Relaxed crystal structures

ZrAu2Zn (Fm-3m), relaxed in r2SCAN+rVV10:
{"group": "Fm-3m", "cell": {"a": 6.548}, "sites": [["Zr", "4a", 0, 0, 0], ["Au", "8c", 0.25, 0.25, 0.25], ["Zn", "4b", 0.5, 0.5, 0.5]]}

Au2ZrAl (Fm-3m), relaxed in r2SCAN+rVV10:
{"group": "Fm-3m", "cell": {"a": 6.588}, "sites": [["Au", "8c", 0.25, 0.25, 0.25], ["Zr", "4a", 0, 0, 0], ["Al", "4b", 0.5, 0.5, 0.5]]}

Cu2HfAl (Fm-3m), relaxed in r2SCAN+rVV10:
{"group": "Fm-3m", "cell": {"a": 6.141}, "sites": [["Cu", "8c", 0.25, 0.25, 0.25], ["Hf", "4a", 0, 0, 0], ["Al", "4b", 0.5, 0.5, 0.5]]}

HfCu2Zn (Fm-3m), relaxed in r2SCAN+rVV10:
{"group": "Fm-3m", "cell": {"a": 6.093}, "sites": [["Hf", "4a", 0, 0, 0], ["Cu", "8c", 0.25, 0.25, 0.25], ["Zn", "4b", 0.5, 0.5, 0.5]]}

Cu2ZrAl (Fm-3m), relaxed in r2SCAN+rVV10:
{"group": "Fm-3m", "cell": {"a": 6.186}, "sites": [["Cu", "8c", 0.25, 0.25, 0.25], ["Zr", "4a", 0, 0, 0], ["Al", "4b", 0.5, 0.5, 0.5]]}

HfAu2Zn (Fm-3m), relaxed in r2SCAN+rVV10:
{"group": "Fm-3m", "cell": {"a": 6.509}, "sites": [["Hf", "4a", 0, 0, 0], ["Au", "8c", 0.25, 0.25, 0.25], ["Zn", "4b", 0.5, 0.5, 0.5]]}
